Relaxed structures: amorphous SiO2/HfO2 with an oxide layer of 50% Sr and 50% Tb

Each slab has the added oxide between SiO2 below and HfO2 above. Learned potentials melted, quenched and relaxed it. DFT then relaxed only its middle, for up to 12 steps.

A slab (Hf24O106Si24Sr4Tb4), relaxed in r2SCAN:
162
Lattice="10.5 0 0 0 10.5 0 0 0 29" pbc="T T F"
O 10.209 9.089 5.226
O 7.659 10.104 5.216
O 9.969 1.146 5.314
O 5.818 1.536 5.331
O 5.078 9.391 5.291
O 4.571 6.675 5.407
O 2.568 8.235 5.426
O 1.618 2.688 5.576
Si 9.177 10.267 5.747
Si 6.171 0 5.792
O 4.926 4.071 5.778
O 2.42 5.132 5.818
Si 4.148 8.184 5.88
Si 1.2 8.951 5.94
O 7.561 3.459 5.966
O 1.77 10.483 5.952
Si 0.911 1.338 6.082
Si 6.017 2.934 6.17
Si 4.015 5.354 6.195
Si 1.333 4.062 6.411
O 10.188 4.301 6.418
Si 8.727 3.839 7.055
O 0.701 8.116 7.244
O 6.209 0.022 7.422
O 9.097 10.41 7.386
O 4.386 8.223 7.503
O 0.667 1.459 7.682
O 5.759 2.565 7.741
O 4.184 5.686 7.804
O 1.819 3.884 7.933
O 8.077 5.046 7.916
O 8.884 2.545 8.028
Si 9.695 1.157 8.272
Si 5.887 1.155 8.532
Si 4.749 7.035 8.563
O 6.361 6.863 8.774
Si 0.97 7.788 8.779
O 1.121 6.186 9.03
O 4.504 0.647 9.316
Si 1.538 4.654 9.281
Si 7.439 5.513 9.394
O 2.321 8.427 9.423
O 10.27 8.412 9.622
O 6.875 1.422 9.805
O 9.697 0.848 9.867
O 0.272 3.958 9.959
O 6.004 4.869 10.123
O 4.264 7.189 10.082
O 8.209 4.113 10.289
O 2.768 4.493 10.295
O 8.331 6.574 10.291
Si 4.066 0.299 10.841
Si 2.994 8.017 10.877
Si 9.585 4.012 11.009
Sr 6.494 7.903 11.089
O 2.554 0.743 11.252
O 4.131 9.225 11.322
Si 9.54 1.131 11.43
Si 6.656 1.65 11.401
Tb 9.95 7.515 11.458
Si 5.935 4.61 11.713
O 5.251 0.933 11.784
Si 2.981 5.03 11.796
O 2.733 6.641 11.838
O 1.689 8.783 11.836
O 9.784 2.65 11.886
O 7.992 0.847 12.002
O 6.558 3.089 12.152
O 9.906 5.181 12.17
O 0.054 0.231 12.329
O 4.39 4.426 12.272
Si 1.682 10.328 12.335
O 6.497 5.869 12.517
O 8.38 8.409 12.606
O 1.856 4.384 12.814
Si 0.486 4.996 13.442
O 2.265 0.078 13.804
O 0.635 6.569 13.886
Sr 8.135 6.278 14.082
Tb 8.266 9.976 14.161
O 6.208 0.043 14.461
O 10.409 4.194 14.682
Sr 6.01 2.664 14.929
Tb 4.174 9.998 14.97
Sr 1.145 2.116 15.186
O 7.463 4.421 15.29
O 8.717 8.271 15.435
O 9.488 0.714 15.607
O 2.649 4.962 15.715
Hf 1.617 6.611 15.681
O 3.865 1.453 15.801
O 3.117 7.97 15.754
Tb 8.745 4.524 16.899
O 10.322 6.454 16.891
O 7.381 2.515 17.234
O 10.101 2.804 17.274
Hf 8.799 8.015 17.335
O 4.863 9.768 17.26
Hf 8.857 1.158 17.404
O 7.566 6.489 17.378
O 2.201 2.788 17.468
O 7.811 9.844 17.506
O 2.343 9.989 17.491
Hf 3.321 4.632 17.582
O 2.219 6.516 17.676
Hf 3.622 1.198 17.759
O 4.708 6.141 17.844
Hf 3.646 8.131 17.834
O 4.753 3.245 17.86
O 10.367 8.296 18.711
O 10.315 0.903 18.844
Hf 0.808 2.877 18.923
Hf 6.315 9.859 18.908
Hf 6.366 2.725 18.969
Hf 0.742 6.364 18.994
Hf 6.361 6.487 18.973
O 5.125 1.044 19.108
O 10.242 4.68 19.06
Hf 1.109 9.898 19.051
O 5.141 8.196 19.216
O 7.195 4.597 19.336
O 7.629 1.126 19.447
O 2.297 4.615 19.387
O 7.637 8.104 19.425
O 2.307 1.176 19.485
O 2.381 8.214 19.488
O 1.142 2.882 21.094
O 6.393 2.884 21.098
O 1.147 6.385 21.096
O 6.396 6.383 21.097
O 1.145 9.886 21.096
O 6.395 9.885 21.098
O 3.67 2.884 21.296
O 8.921 2.883 21.293
O 3.674 6.382 21.294
O 8.923 6.383 21.291
O 3.673 9.884 21.294
O 8.922 9.883 21.3
Hf 2.56 1.132 21.579
Hf 7.81 1.133 21.583
Hf 2.56 4.633 21.581
Hf 7.809 4.633 21.58
Hf 2.562 8.133 21.58
Hf 7.811 8.133 21.582
Hf 5.145 2.883 22.685
Hf 10.397 2.882 22.681
Hf 5.148 6.381 22.684
Hf 10.396 6.382 22.681
Hf 5.147 9.883 22.683
Hf 10.399 9.882 22.685
O 1.195 1.134 23.053
O 4.002 1.133 23.107
O 6.443 1.135 23.056
O 9.254 1.135 23.109
O 1.192 4.633 23.051
O 4.001 4.634 23.109
O 6.443 4.632 23.054
O 9.251 4.633 23.104
O 1.194 8.134 23.052
O 4.003 8.134 23.106
O 6.444 8.131 23.054
O 9.253 8.13 23.108

A slab (Hf24O106Si24Sr4Tb4), relaxed in r2SCAN:
162
Lattice="10.5 0 0 0 10.5 0 0 0 29" pbc="T T F"
O 7.376 3.233 5.008
O 6.539 0.26 5.417
Si 7.037 1.801 5.794
O 9.09 5.178 5.909
Si 7.638 4.477 6.05
O 6.461 5.6 5.963
O 8.537 1.467 6.322
O 4.227 7.091 6.422
O 10.352 9.984 6.378
O 5.668 2.308 6.534
O 6.605 8.215 6.481
O 0.634 2.072 6.602
O 10.481 7.232 6.637
Si 6.073 9.755 6.633
Si 5.798 6.813 6.792
O 4.453 9.65 6.77
Si 9.944 0.983 6.908
O 2.06 8.692 6.904
O 3.15 3.108 6.999
O 0.946 4.693 7.01
Si 10.15 5.696 7.034
Si 3.575 8.362 7.24
Si 0.469 8.68 7.154
Si 1.544 3.213 7.34
O 7.687 3.846 7.547
Si 4.573 2.698 7.659
O 6.627 10.364 8.049
O 5.784 6.479 8.399
O 9.738 0.863 8.509
O 9.519 5.755 8.527
O 4.537 1.378 8.615
O 5.279 3.87 8.574
O 0.088 8.867 8.736
O 3.736 7.984 8.829
O 1.504 2.949 8.927
Si 6.876 3.673 8.932
Si 5.978 0.838 9.181
O 6.983 2.104 9.388
Si 4.627 6.795 9.467
Si 10.127 10.236 9.64
Si 9.288 4.908 9.946
O 7.66 4.61 9.995
O 3.782 5.509 9.984
Si 0.787 2.421 10.237
O 9.92 3.371 10.279
O 0.705 0.769 10.387
O 5.688 0.153 10.619
O 9.096 9.818 10.815
O 4.977 7.276 11.015
O 9.882 5.888 11.058
O 1.823 2.793 11.405
Si 3.997 5.967 11.57
O 5.356 2.47 11.927
Si 5.918 0.93 12.069
O 2.646 6.431 12.201
O 7.531 0.872 12.35
O 5.081 5.028 12.341
Sr 3.522 8.981 12.26
Si 8.621 10.01 12.443
Si 9.991 5.735 12.705
Si 1.72 3.252 12.942
Si 4.865 3.565 13.044
O 0.71 4.538 12.97
O 7.794 8.826 13.109
O 4.996 0.224 13.159
O 8.591 5.124 13.163
O 9.784 0.089 13.386
Sr 9.111 2.641 13.377
O 3.244 3.629 13.401
O 0.124 7.011 13.428
O 1.064 2.139 13.845
Sr 6.77 6.709 13.798
O 4.329 7.326 13.897
O 5.724 3.369 14.358
Tb 1.899 6.214 14.384
O 2.893 9.371 14.673
Tb 1.127 0.396 15.131
Si 3.986 8.205 15.214
Tb 4.76 0.618 15.398
O 8.991 3.472 15.551
O 5.346 8.987 15.638
O 0.539 5.186 15.696
Sr 7.989 9.76 15.768
O 2.86 1.369 16.148
O 3.072 7.18 16.125
O 6.597 1.347 16.216
Tb 6.921 3.728 16.184
O 6.678 5.943 16.239
O 9.874 0.613 16.275
Si 10.089 4.196 16.518
O 0.432 3.105 17.435
O 9.103 5.023 17.629
O 4.713 0.18 17.949
O 4.871 2.747 17.867
O 8.268 7.776 17.871
O 1.098 8.111 17.908
O 8.075 2.671 17.987
O 4.579 5.47 18.012
Hf 6.301 6.771 18.036
O 4.691 7.971 18.006
O 8.084 0.073 18.111
O 1.252 0.478 18.143
Hf 9.826 1.373 18.15
Hf 3.087 1.425 18.151
O 1.259 5.596 18.185
Hf 2.942 6.822 18.272
Hf 6.442 1.431 18.392
Hf 10.06 6.827 18.375
O 2.807 3.018 19.357
Hf 4.677 4.106 19.449
Hf 8.271 4.019 19.548
Hf 1.121 4.13 19.522
Hf 4.706 9.312 19.543
Hf 1.192 9.435 19.512
O 6.663 5.457 19.597
Hf 8.183 9.201 19.577
O 2.9 8.232 19.743
O 6.46 8.171 19.715
O 6.445 2.949 19.847
O 9.985 2.906 19.765
O 9.92 0.2 19.923
O 9.966 8.185 19.86
O 6.385 0.186 20.015
O 3.03 0.25 19.95
O 2.999 5.475 20.012
O 9.883 5.51 20.001
O 1.209 4.335 21.639
O 4.703 4.336 21.638
O 8.206 4.34 21.633
O 1.203 9.586 21.636
O 4.712 9.587 21.634
O 8.202 9.588 21.636
O 1.205 1.611 21.836
O 4.708 1.611 21.829
O 8.206 1.616 21.82
O 1.208 6.861 21.831
O 4.706 6.863 21.827
O 8.205 6.864 21.829
Hf 2.955 0.498 22.119
Hf 6.458 0.496 22.118
Hf 9.953 0.498 22.12
Hf 2.957 5.746 22.123
Hf 6.455 5.748 22.119
Hf 9.955 5.749 22.119
Hf 1.206 3.084 23.223
Hf 4.708 3.081 23.221
Hf 8.206 3.082 23.215
Hf 1.206 8.332 23.219
Hf 4.707 8.332 23.218
Hf 8.205 8.333 23.22
O 2.957 1.933 23.646
O 6.46 1.931 23.643
O 9.951 1.934 23.646
O 2.955 4.374 23.597
O 6.454 4.373 23.589
O 9.954 4.376 23.59
O 2.958 7.184 23.647
O 6.454 7.182 23.646
O 9.956 7.184 23.645
O 2.956 9.625 23.588
O 6.455 9.624 23.594
O 9.951 9.626 23.591

A slab (Hf24O106Si24Sr4Tb4), relaxed in r2SCAN:
162
Lattice="10.5 0 0 0 10.5 0 0 0 29" pbc="T T F"
O 6.931 1.698 5.162
O 6.355 4.455 5.392
O 7.755 9.486 5.386
O 8.863 3.273 5.511
O 6.727 7.056 5.661
O 9.401 7.14 5.749
Si 7.271 3.165 5.806
Si 6.895 0.259 5.964
O 0.881 2.665 5.999
Si 8.002 7.991 6.048
O 5.298 10.439 5.966
O 4.234 6.1 6.076
Si 5.842 5.8 6.207
O 1.516 6.285 6.215
O 3.029 1.208 6.584
Si 10.006 3.238 6.648
O 3.01 3.944 6.606
Si 2.876 5.554 6.8
Si 10.464 6.344 6.755
Si 2.219 2.569 6.918
O 10.113 4.796 7.094
Si 4.367 0.51 7.169
O 7.133 3.147 7.419
O 7.339 0.576 7.522
O 8.03 8.326 7.633
O 6.109 5.636 7.794
O 9.803 2.257 7.967
O 5.075 1.674 8.072
O 4.183 9.731 8.132
O 10.271 7.116 8.179
Si 6.678 1.872 8.289
O 2.779 5.827 8.4
O 1.797 2.549 8.498
Si 8.895 7.682 8.838
O 5.947 8 8.882
Si 0.298 2.083 9.237
Si 6.439 6.492 9.153
O 8.036 6.466 9.431
Si 4.762 8.916 9.448
O 0.259 0.548 9.787
O 7.073 1.858 9.814
O 3.574 7.894 9.829
Si 2.774 6.502 9.871
O 9.238 8.853 9.85
Sr 3.886 1.526 10.363
O 10.42 3.018 10.482
O 5.37 3.635 10.473
O 5.79 6.103 10.562
O 5.2 9.932 10.598
O 1.427 6.967 10.668
O 3.352 5.303 10.775
Si 9.885 10.013 10.764
Si 6.682 2.829 11.086
O 7.971 3.753 11.318
Si 4.862 5 11.29
O 8.789 0.112 11.735
O 0.453 9.206 11.733
Si 9.525 3.5 11.796
Si 1.384 7.899 11.991
O 2.864 0.861 12.242
O 6.039 1.926 12.214
O 10.171 4.933 12.18
O 2.792 8.525 12.53
Tb 6.68 10.309 12.508
O 4.89 4.789 12.831
O 9.496 2.532 13.062
O 0.673 7.068 13.237
Si 3.074 10.069 13.166
Si 0.555 5.374 13.468
O 7.635 8.55 13.512
O 2.014 4.818 13.624
O 4.656 10.094 13.638
Sr 3.656 2.96 13.807
Sr 9.889 9.174 14.094
O 1.93 10.187 14.327
O 7.052 0.79 14.711
Sr 3.806 6.383 14.666
O 6.012 6.71 14.688
O 10.144 4.987 14.799
Si 7.192 7.697 14.82
Tb 8.754 2.26 15.039
O 8.557 6.889 15.361
Hf 5.296 10.394 15.64
O 3.787 1.284 15.841
O 0.353 2.054 15.809
O 3.918 4.175 15.827
Si 9.002 5.429 15.876
O 4.107 8.836 15.888
O 7.911 4.182 16.049
O 7.065 8.879 15.999
Hf 1.717 0.653 16.091
O 0.106 9.771 16.296
O 9.676 5.438 17.357
Hf 3.921 3.277 17.461
O 2.183 2.053 17.742
O 5.76 2.138 17.677
O 5.598 10.085 17.741
O 8.932 2.331 17.814
O 1.905 7.37 17.797
O 2.163 10.053 17.817
Tb 0.498 3.537 17.925
O 5.777 7.347 17.904
O 9.099 7.956 17.97
Tb 3.858 8.589 18.007
Hf 7.221 8.728 18.018
Hf 0.458 8.805 17.99
Hf 7.21 3.501 18.062
O 2.53 4.58 18.311
O 5.358 4.519 18.365
O 7.572 10.336 19.25
O 7.643 5.053 19.261
Hf 9.24 6.331 19.317
O 0.155 10.319 19.293
Hf 2.234 0.892 19.424
Hf 5.57 0.9 19.358
Hf 9.133 1.12 19.448
Hf 1.987 6.13 19.398
Hf 5.793 6.132 19.433
O 0.263 5.044 19.596
O 3.913 10.201 19.684
O 3.912 2.228 19.781
O 0.42 2.273 19.843
O 3.889 7.03 19.801
O 7.296 2.347 19.855
O 7.385 7.524 19.872
O 0.401 7.588 19.873
O 2.138 1.099 21.519
O 5.641 1.1 21.519
O 9.136 1.093 21.516
O 2.132 6.348 21.517
O 9.142 6.343 21.515
O 5.639 6.35 21.514
O 2.139 3.624 21.708
O 5.638 3.626 21.705
O 9.138 3.619 21.711
O 2.138 8.874 21.708
O 5.638 8.876 21.706
O 9.14 8.871 21.708
Hf 0.388 2.506 22
Hf 3.888 2.509 22
Hf 7.387 2.506 22.001
Hf 0.388 7.754 22.001
Hf 3.887 7.76 21.997
Hf 7.387 7.758 21.996
Hf 2.138 5.092 23.099
Hf 5.638 5.093 23.096
Hf 9.138 5.091 23.099
Hf 2.139 10.341 23.101
Hf 5.639 10.342 23.099
Hf 9.138 10.34 23.099
O 0.386 1.131 23.471
O 3.888 1.134 23.471
O 7.389 1.133 23.475
O 0.389 3.941 23.526
O 3.889 3.943 23.525
O 7.385 3.943 23.526
O 0.385 6.382 23.476
O 3.886 6.384 23.467
O 7.387 6.385 23.467
O 0.389 9.19 23.527
O 3.889 9.192 23.527
O 7.387 9.191 23.523

A slab (Hf24O106Si24Sr4Tb4), relaxed in r2SCAN:
162
Lattice="10.5 0 0 0 10.5 0 0 0 29" pbc="T T F"
O 0.493 5.216 5.098
O 2.573 7.153 5.286
O 10.473 7.84 5.541
O 10.097 2.412 5.702
Si 1.056 6.641 5.723
O 5.292 7.533 5.806
O 3.752 9.564 5.838
O 7.954 8.522 5.951
Si 0.107 3.94 6.09
Si 3.743 7.962 6.138
O 7.368 5.939 6.166
O 5.491 1.182 6.304
Si 6.806 7.455 6.421
O 10.063 10.273 6.428
Si 9.496 8.738 6.493
O 2.925 1.389 6.577
Si 4.159 0.345 6.73
O 8.011 1.134 6.838
Si 9.605 1.288 6.81
O 1.523 3.655 6.794
O 6.892 3.44 6.958
O 9.396 4.462 7.028
Si 6.64 1.864 7.235
Si 7.82 4.749 7.191
O 1.114 6.364 7.315
Si 2.595 2.684 7.468
O 3.295 7.754 7.702
O 3.906 3.559 7.787
O 6.683 7.696 8.033
O 9.544 8.254 8.054
O 10.08 1.79 8.304
O 5.128 5.672 8.255
O 4.412 10.347 8.266
Si 2.109 6.927 8.447
O 7.615 5.301 8.71
O 6.284 1.548 8.801
O 2.072 2.208 8.904
Si 4.027 4.717 8.908
Si 6.416 6.373 8.918
O 2.722 5.619 9.177
O 1.231 7.96 9.43
Si 5.393 0.35 9.457
Si 0.559 2.333 9.486
Si 10.053 7.853 9.508
O 0.239 3.874 9.852
O 9.947 6.302 9.892
O 6.312 9.608 9.966
O 4.573 3.877 10.267
O 6.318 6.64 10.452
O 9.038 8.73 10.492
O 4.513 1.098 10.607
Si 0.149 5.165 10.835
O 0.371 1.487 10.854
Si 7.571 9.361 10.99
Sr 7.313 4.684 11.245
Si 4.631 2.573 11.324
O 7.843 0.395 11.418
O 1.603 5.558 11.469
O 6.208 2.518 11.912
O 9.597 4.997 12.007
O 8.78 2.605 12.178
Si 10.316 1.981 12.334
O 7.064 8.606 12.331
Si 7.505 1.598 12.44
O 3.577 2.762 12.499
Si 1.849 6.246 12.92
O 3.149 7.288 12.867
O 0.826 2.994 13.045
O 10.155 0.679 13.247
O 7.215 5.993 13.234
O 0.543 7.143 13.245
Sr 1.174 9.455 13.166
Si 7.017 7.543 13.543
O 7.427 1.164 13.962
Tb 9.349 5.82 13.988
O 2.049 5.167 14.116
Si 3.856 8.095 14.102
O 3.54 9.654 14.093
Hf 2.503 3.107 14.222
O 5.529 7.842 14.313
O 8.285 7.802 14.542
O 4.305 2.226 15.129
Sr 5.661 0.194 15.18
Tb 9.418 0.89 15.383
O 1.409 1.914 15.505
O 5.041 5.062 15.514
O 3.301 7.512 15.512
O 0.155 9.421 15.472
O 10.165 6.337 15.897
O 2.699 3.976 16.251
Hf 9.424 8.174 16.325
O 7.978 9.843 16.271
Hf 5.197 6.804 16.43
O 8.439 2.372 16.576
Hf 4.62 3.485 16.578
Tb 1.78 6.029 16.57
Sr 2.218 9.726 16.882
O 7.119 6.531 17.07
Hf 1.629 2.603 17.437
O 5.488 8.664 17.369
O 0.542 0.9 17.711
O 5.934 0.89 17.694
O 0.832 7.841 17.679
O 6.194 3.948 17.778
O 0.71 4.349 17.766
O 3.868 6.418 17.829
O 3.49 2.233 18.142
Hf 7.123 9.627 18.118
Hf 7.397 2.349 18.227
O 8.837 8.542 18.331
Hf 7.273 5.47 18.708
O 8.36 0.667 18.995
O 3.434 9.916 19.037
O 8.512 3.734 19.149
O 9.082 6.165 19.297
Hf 4.692 0.937 19.435
Hf 10.374 7.763 19.443
Tb 4.425 7.974 19.428
Hf 10.235 0.813 19.522
Hf 10.31 4.522 19.542
O 0.701 2.601 19.852
O 6.114 6.382 19.928
O 6.005 9.699 19.888
O 6.092 2.339 19.963
O 1.011 6.153 20
O 0.612 9.614 19.987
O 4.826 0.899 21.631
O 10.076 0.896 21.627
O 4.826 4.403 21.633
O 10.077 4.398 21.623
O 4.825 7.899 21.634
O 10.075 7.897 21.624
O 2.106 0.896 21.831
O 7.355 0.895 21.817
O 2.107 4.395 21.827
O 7.356 4.396 21.819
O 2.106 7.898 21.829
O 7.352 7.894 21.825
Hf 0.993 2.645 22.112
Hf 6.241 2.645 22.108
Hf 0.993 6.146 22.109
Hf 6.238 6.143 22.116
Hf 0.992 9.645 22.112
Hf 6.241 9.646 22.111
Hf 3.58 0.896 23.219
Hf 8.826 0.893 23.209
Hf 3.578 4.396 23.22
Hf 8.829 4.393 23.208
Hf 3.578 7.896 23.221
Hf 8.829 7.892 23.21
O 2.433 2.646 23.644
O 4.876 2.649 23.585
O 7.682 2.643 23.632
O 10.124 2.648 23.583
O 2.433 6.146 23.64
O 4.875 6.146 23.595
O 7.683 6.141 23.638
O 10.124 6.143 23.58
O 2.434 9.646 23.643
O 4.877 9.648 23.589
O 7.684 9.647 23.633
O 10.125 9.642 23.583

A slab (Hf24O106Si24Sr4Tb4), relaxed in r2SCAN:
162
Lattice="10.5 0 0 0 10.5 0 0 0 29" pbc="T T F"
O 1.396 0.926 5.254
O 4.021 1.155 5.296
O 2.792 8.955 5.301
O 6.609 2.054 5.45
O 0.823 3.657 5.56
Si 2.76 0.124 5.714
O 9.337 1.757 5.702
O 4.731 3.863 5.824
O 4.261 6.503 5.751
Si 0.438 2.083 5.944
Si 5.057 2.26 5.982
O 1.676 6.366 6.149
Si 2.963 7.455 6.132
O 9.622 5.495 6.361
Si 7.914 2.068 6.455
Si 0.707 5.04 6.498
Si 5.08 5.308 6.549
O 6.716 5.609 6.562
Si 8.201 5.135 7.131
O 8.079 3.522 7.159
O 2.84 0.066 7.334
O 0.707 1.94 7.526
O 7.493 1.018 7.645
O 5.08 1.998 7.595
O 3.342 8.028 7.609
O 5.368 9.921 7.908
O 1.086 4.467 8.01
O 4.499 5.243 8.079
Si 3.788 9.513 8.102
Si 6.01 0.874 8.324
O 8.447 5.785 8.588
Si 0.792 3.009 8.729
O 9.8 2.901 9.401
O 6.3 6.688 9.507
Si 4.945 5.837 9.583
O 3.291 9.52 9.637
O 9.224 0.249 9.779
Si 7.898 6.739 9.801
O 8.193 8.342 9.819
O 5.999 0.795 9.937
O 1.844 2.768 9.938
O 3.797 6.885 10.044
Si 9.252 1.712 10.406
O 0.254 8.568 10.425
Si 9.364 9.277 10.5
Si 3.716 8.356 10.67
O 5.167 4.851 10.881
O 8.527 6.084 11.135
O 7.988 2.318 11.154
O 5.093 9.004 11.246
Si 5.546 0.067 11.314
Si 1.167 2.971 11.416
O 10.484 1.807 11.551
O 0.574 4.422 11.643
O 2.622 8.158 11.847
O 4.344 1.034 11.875
Sr 0.357 6.829 11.937
Tb 8.793 4.093 12.031
O 9.043 9.643 12.118
O 6.623 0.094 12.503
Si 5.378 4.854 12.529
O 2.159 2.495 12.603
Si 3.189 1.305 12.925
O 6.887 4.491 13.063
O 2.237 10.47 13.065
O 4.402 3.773 13.175
O 5.052 6.344 13.207
Si 2.389 8.864 13.282
Si 7.815 9.679 13.254
O 7.461 8.228 13.719
Sr 10.424 0.785 13.861
O 9.819 3.221 13.922
O 1.049 8.265 13.902
O 3.723 8.54 14.134
Sr 6.437 2.053 14.289
O 8.252 0.252 14.395
O 3.64 1.593 14.444
Si 4.311 7.045 14.48
O 10.214 5.822 14.603
O 3.032 6.112 14.884
Sr 7.526 6.315 15.005
Tb 3.386 3.854 15.103
Si 10.167 4.261 15.107
O 5.318 7.274 15.723
Tb 1.201 7.095 15.795
O 5.348 3.564 15.878
O 1.099 3.932 15.888
O 5.17 10.34 15.935
O 8.841 4.185 16.075
O 1.843 9.739 16.114
Hf 3.34 0.512 16.19
O 7.709 8.184 16.849
Hf 5.828 8.807 17.004
O 2.889 2.272 17.12
O 2.749 7.521 17.518
O 0 7.987 17.707
O 3.348 4.938 17.849
O 7.135 5.524 17.842
Tb 5.444 4.024 17.927
O 0.11 5.39 17.862
O 10.481 0.006 17.966
O 7.004 10.29 18.017
Hf 1.622 3.84 18.074
Hf 8.773 4.233 18.063
Hf 8.815 9.276 18.136
O 3.505 10.232 18.081
Hf 1.699 9.182 18.19
O 10.234 2.848 18.355
O 7.456 2.798 18.495
O 5.343 7.747 18.729
O 5.059 2.354 19.231
Hf 3.361 6.517 19.204
Hf 0.012 6.667 19.433
Hf 3.512 1.189 19.483
Hf 6.776 1.152 19.459
Hf 0.11 1.282 19.496
Hf 6.891 6.655 19.459
O 8.631 7.88 19.546
O 1.887 2.47 19.567
O 1.701 5.244 19.834
O 1.71 7.794 19.752
O 8.738 0.274 19.882
O 8.786 5.294 19.894
O 5.216 5.432 19.885
O 1.686 10.463 19.923
O 5.185 0.004 20.046
O 3.468 1.21 21.574
O 6.957 1.21 21.575
O 10.458 1.21 21.572
O 3.466 6.458 21.573
O 6.96 6.46 21.573
O 10.462 6.461 21.572
O 3.464 3.928 21.763
O 6.966 3.93 21.765
O 10.462 3.93 21.761
O 3.462 9.18 21.772
O 6.956 9.179 21.774
O 10.458 9.181 21.775
Hf 1.714 5.044 22.05
Hf 5.214 5.046 22.05
Hf 8.713 5.044 22.051
Hf 1.71 10.292 22.056
Hf 5.21 10.296 22.061
Hf 8.706 10.293 22.058
Hf 3.462 2.458 23.157
Hf 6.962 2.458 23.159
Hf 10.46 2.457 23.155
Hf 3.46 7.704 23.161
Hf 6.957 7.704 23.162
Hf 10.459 7.703 23.161
O 1.71 1.158 23.528
O 5.21 1.161 23.538
O 8.707 1.158 23.531
O 1.71 6.404 23.528
O 5.211 6.407 23.532
O 8.71 6.406 23.53
O 1.711 3.6 23.575
O 5.213 3.604 23.576
O 8.715 3.602 23.581
O 1.71 8.847 23.584
O 8.706 8.848 23.586
O 5.207 8.851 23.59

A slab (Hf24O106Si24Sr4Tb4), relaxed in r2SCAN:
162
Lattice="10.5 0 0 0 10.5 0 0 0 29" pbc="T T F"
O 1.267 0.123 5.158
O 2.345 2.781 5.33
O 0.49 7.967 5.263
O 6.557 0.323 5.353
O 9.202 10.196 5.399
O 3.813 0.568 5.47
O 9.549 5.747 5.651
Si 0.176 9.542 5.73
Si 2.338 1.19 5.788
O 1.743 5.409 5.815
O 5.148 8.707 5.759
O 7.135 4.186 5.976
O 4.388 4.452 6.043
Si 0.481 6.482 6.048
Si 5.132 10.328 6.015
O 7.004 6.656 6.072
Si 2.765 4.144 6.185
Si 7.849 10.387 6.283
Si 8.097 5.47 6.352
Si 6.256 7.944 6.69
Si 5.749 4.013 6.867
O 7.51 8.94 6.954
O 0.181 9.492 7.344
O 1.971 1.234 7.371
O 5.652 2.505 7.421
O 7.8 0.941 7.545
O 5.297 0.058 7.641
O 0.517 6.892 7.622
O 2.685 3.723 7.756
O 8.501 5.274 7.927
O 5.387 7.601 8.021
Si 6.307 1.23 8.192
O 5.978 4.854 8.257
Si 0.326 8.301 8.413
Si 2.272 2.344 8.501
Si 5.605 6.303 9.005
O 1.929 8.075 9.092
O 0.887 2.979 9.344
O 3.343 1.833 9.544
Si 8.185 5.118 9.517
O 9.955 8.418 9.742
O 6.441 1.328 9.768
O 1.842 5.423 9.818
O 4.194 6.407 9.788
O 9.765 5.304 9.919
O 6.998 6.278 9.942
Si 2.606 6.855 9.94
Si 0.627 4.442 10.121
O 7.725 3.797 10.323
O 9.136 0.202 10.537
O 6.458 9.354 10.934
Si 9.986 9.47 11.021
Si 6.153 0.372 11.068
Si 3.689 1.977 11.152
Tb 9.164 2.155 11.276
O 4.461 3.344 11.432
O 4.625 0.692 11.511
O 2.46 7.239 11.494
O 0.976 9.917 11.537
O 0.353 3.938 11.667
O 2.287 1.738 11.909
O 7.116 1.223 12.23
Tb 6.302 3.964 12.323
O 9.341 8.635 12.32
Si 1.349 0.617 12.644
O 9.776 6.138 12.734
Sr 6.702 8.072 12.757
O 8.595 3.693 12.932
O 10.426 1.337 12.958
Si 9.989 4.536 12.976
Si 2.58 7.27 13.063
Si 10.013 7.613 13.41
O 5.898 5.783 13.591
O 3.94 8.007 13.553
O 1.14 7.798 13.652
Si 6.579 1.095 13.839
O 2.133 0.066 13.942
O 2.76 5.852 13.899
O 5.818 10.17 13.93
O 5.725 2.503 13.95
O 0.272 4.244 14.324
Hf 4.465 6.151 14.868
O 9.372 7.658 14.861
Tb 3.888 9.858 14.951
O 7.612 1.271 15.053
Sr 9.789 2.26 15.148
Sr 0.852 6.04 15.614
Tb 6.175 2.857 16.128
O 8.098 3.979 16.14
O 4.368 4.616 16.145
O 4.146 7.713 16.173
O 4.508 0.959 16.395
Sr 8.95 7.977 17.285
O 10.136 5.772 17.646
O 2.219 6.121 17.73
O 10.427 10.039 17.693
O 10.044 2.571 17.799
O 2.289 2.651 17.844
O 7.442 6.048 17.833
O 2.763 9.633 17.932
O 7.647 9.912 17.879
O 7.477 2.326 17.963
Hf 3.428 4.404 18.006
Hf 8.701 4.383 17.951
Hf 3.617 1.059 18.149
Hf 3.573 7.697 18.171
Hf 9.046 0.858 18.343
O 4.859 2.997 18.328
O 4.57 5.828 18.841
O 5.347 8.175 18.877
O 10.491 7.902 19.348
O 5.188 0.669 19.367
Hf 0.812 6.082 19.383
Hf 6.424 6.317 19.435
Hf 1.071 9.636 19.352
Hf 6.341 2.44 19.547
Hf 0.914 2.674 19.456
Hf 6.562 9.62 19.47
O 10.229 4.339 19.713
O 10.362 0.88 19.848
O 7.309 4.342 19.806
O 2.341 4.37 19.841
O 2.38 0.935 19.889
O 2.457 7.848 19.888
O 7.699 0.886 20.017
O 7.622 7.903 19.984
O 1.205 2.628 21.588
O 6.451 2.634 21.593
O 1.197 6.132 21.592
O 6.449 6.128 21.578
O 1.198 9.623 21.594
O 6.452 9.624 21.587
O 3.729 2.626 21.787
O 8.978 2.631 21.782
O 3.723 6.128 21.78
O 8.976 6.131 21.791
O 3.726 9.626 21.781
O 8.977 9.632 21.794
Hf 2.614 0.877 22.073
Hf 7.865 0.881 22.077
Hf 2.613 4.377 22.071
Hf 7.862 4.381 22.072
Hf 2.608 7.878 22.076
Hf 7.864 7.88 22.072
Hf 5.197 2.628 23.176
Hf 10.449 2.63 23.171
Hf 5.199 6.127 23.163
Hf 10.447 6.129 23.179
Hf 5.197 9.625 23.169
Hf 10.449 9.629 23.181
O 1.242 0.879 23.544
O 6.491 0.877 23.545
O 1.242 4.381 23.544
O 6.492 4.384 23.544
O 6.49 7.874 23.54
O 4.051 0.876 23.6
O 9.302 0.886 23.605
O 4.051 4.379 23.597
O 9.3 4.378 23.601
O 1.241 7.88 23.553
O 4.05 7.877 23.596
O 9.299 7.88 23.606
